Relaxed structures from a DFT study of the aqueous cleavage of the Si-O bond of SiF3-OAs(OH)2 (a cluster model of arsenic-doped oxide) by HF with H3O⁺; 3 further explicit waters, its parts already together

They can include metastable forms and fragments. Learned potentials proposed many of the starting structures.

The reactants' complex (1 As, 4 F, 12 H, 7 O and 1 Si atoms, charge +1, singlet), relaxed in B3LYP-D4 in a continuum of water:
25
pbc="F F F"
O 2.234 0.513 0.91
As 2.68 -0.128 -0.731
O 1.742 1.195 -1.513
O 1.271 -1.325 -0.798
Si 0.99 -2.876 -0.643
F -0.258 -3.355 -1.495
F 2.216 -3.745 -1.179
F 0.79 -3.367 0.854
F -2.205 -0.145 -1.7
O -0.198 0.27 1.828
O -1.444 -1.47 0.492
O -0.903 1.814 -1.343
O -1.344 2.563 1.287
H 2.864 0.187 1.577
H 2.006 1.287 -2.446
H -1.626 0.727 -1.549
H 0.739 0.34 1.451
H -0.723 -0.451 1.285
H -0.884 3.352 1.619
H -1.819 -1.048 -0.317
H -2.192 -1.876 0.959
H 0.057 1.572 -1.365
H -1.077 2.148 -0.432
H -0.649 1.161 1.675
H -2.268 2.658 1.573

The products' complex (1 As, 4 F, 12 H, 7 O and 1 Si atoms, charge +1, singlet), relaxed in B3LYP-D4 in a continuum of water:
25
pbc="F F F"
O -0.039 -2.688 0.653
As -1.789 -2.249 1.041
O -1.45 -0.746 2.014
O -1.982 -1.211 -0.429
Si -0.343 2.325 -0.127
F -0.833 3.34 -1.343
F 1.256 2.351 -0.601
F -0.1 3.523 1.006
F -1.891 2.018 0.406
O 0.257 1.048 1.262
O 1.674 -0.343 -2.194
O 1.791 -0.961 0.331
O -0.539 0.835 -1.192
H -1.107 0.063 -0.886
H -1.449 -0.947 2.966
H 1.073 -1.695 0.466
H 0.614 1.501 2.046
H -0.442 0.387 1.595
H 1.539 -1.067 -2.828
H 2.388 0.205 -2.56
H -2.353 -1.727 -1.167
H 0.217 -3.503 1.12
H 1.852 -0.786 -0.666
H 1.386 -0.138 0.721
H 0.271 0.466 -1.634

An intermediate (1 As, 4 F, 12 H, 7 O and 1 Si atoms, charge +1, singlet), relaxed in B3LYP-D4 in a continuum of water:
25
pbc="F F F"
O 2.365 -0.358 0.595
As 2.372 -0.292 -1.253
O 2.05 1.493 -1.319
O 0.613 -0.59 -1.479
Si -0.215 -2.017 -1.487
F -0.903 -2.571 -0.103
F -0.488 -2.862 -2.851
F 1.16 -2.943 -1.173
F -1.67 -1.139 -1.8
O 0.528 0.75 1.964
O -1.688 -0.651 1.815
O -2.171 0.871 -0.251
O -0.096 2.371 0.026
H 2.791 -1.173 0.914
H 2.886 1.992 -1.32
H -1.996 0.185 -0.96
H 1.268 0.237 1.462
H 0.273 1.501 1.333
H -0.175 3.337 0.077
H -2.274 -0.807 2.574
H -1.536 -1.515 1.385
H -1.377 1.519 -0.234
H -2.121 0.348 0.616
H -0.286 0.155 2.013
H 0.691 2.159 -0.546

An intermediate (1 As, 4 F, 12 H, 7 O and 1 Si atoms, charge +1, singlet), relaxed in B3LYP-D4 in a continuum of water:
25
pbc="F F F"
O 2.405 -2.058 -0.779
As 0.904 -2.366 0.142
O -0.062 -2.015 -1.363
O 0.82 -0.612 0.866
Si -0.274 0.044 2.203
F -1.388 0.615 3.308
F 1.033 0.274 3.208
F -0.502 -1.543 2.677
F -0.107 1.538 1.471
O -0.007 0.427 -2.204
O -2.096 1.451 -1.017
O 2.019 1.178 -0.75
O -1.723 -0.279 0.983
H 3.181 -2.247 -0.223
H -0.982 -2.314 -1.247
H 2.902 0.935 -1.075
H -0.047 -0.552 -1.915
H -0.822 0.876 -1.802
H -2.933 1.362 -1.503
H -2.024 2.394 -0.787
H 1.302 0.073 0.323
H 0.803 0.81 -1.73
H 2.077 2.107 -0.472
H -2.57 -0.509 1.401
H -1.909 0.412 0.286

An intermediate (1 As, 4 F, 12 H, 7 O and 1 Si atoms, charge +1, singlet), relaxed in B3LYP-D4 in a continuum of water:
25
pbc="F F F"
O -1.642 -1.593 1.662
As 0.006 -1.384 2.213
O 0.817 -2.231 0.824
O 0.277 0.401 1.346
Si 1.762 1.252 1.292
F 2.345 0.189 2.443
F 2.953 0.835 0.271
F 1.092 2.252 0.108
F 2.007 2.523 2.264
O -2.228 -1.079 -0.951
O -1.78 1.371 0.112
O 0.933 0.888 -2.321
O 0.216 -1.451 -1.61
H -1.547 2.15 -0.421
H 1.746 -2.434 1.036
H 1.014 1.482 -1.548
H -0.79 -1.347 -1.474
H -3.027 -1.333 -1.438
H -2.444 1.682 0.749
H 1.796 0.92 -2.764
H -0.534 0.775 0.843
H -1.824 -1.523 0.687
H -2.283 -0.114 -0.758
H 0.565 -1.715 -0.702
H 0.571 -0.514 -1.866
